Relaxed surfaces of WHf2Te2 (I4/mmm)

Miller indices refer to the conventional cell with roughly a = 3.5 Å, c = 17.6 Å. A slab's termination, or an adsorbate's site, needn't be the most stable one. Unless it was free, the lattice is the bulk crystal's, which may come from another functional.

A (001) slab (4 Hf, 4 Te and 2 W atoms), relaxed in r2SCAN+rVV10:
10
Lattice="3.5941 0 0 0 3.5941 0 0 0 29.8625" pbc="T T F"
Te 0 0 7.492
Hf 1.797 1.797 8.93
W 0 0 10.448
Hf 1.797 1.797 11.977
Te 0 0 13.401
Te 1.797 1.797 16.461
Hf 0 0 17.886
W 1.797 1.797 19.415
Hf 0 0 20.932
Te 1.797 1.797 22.371
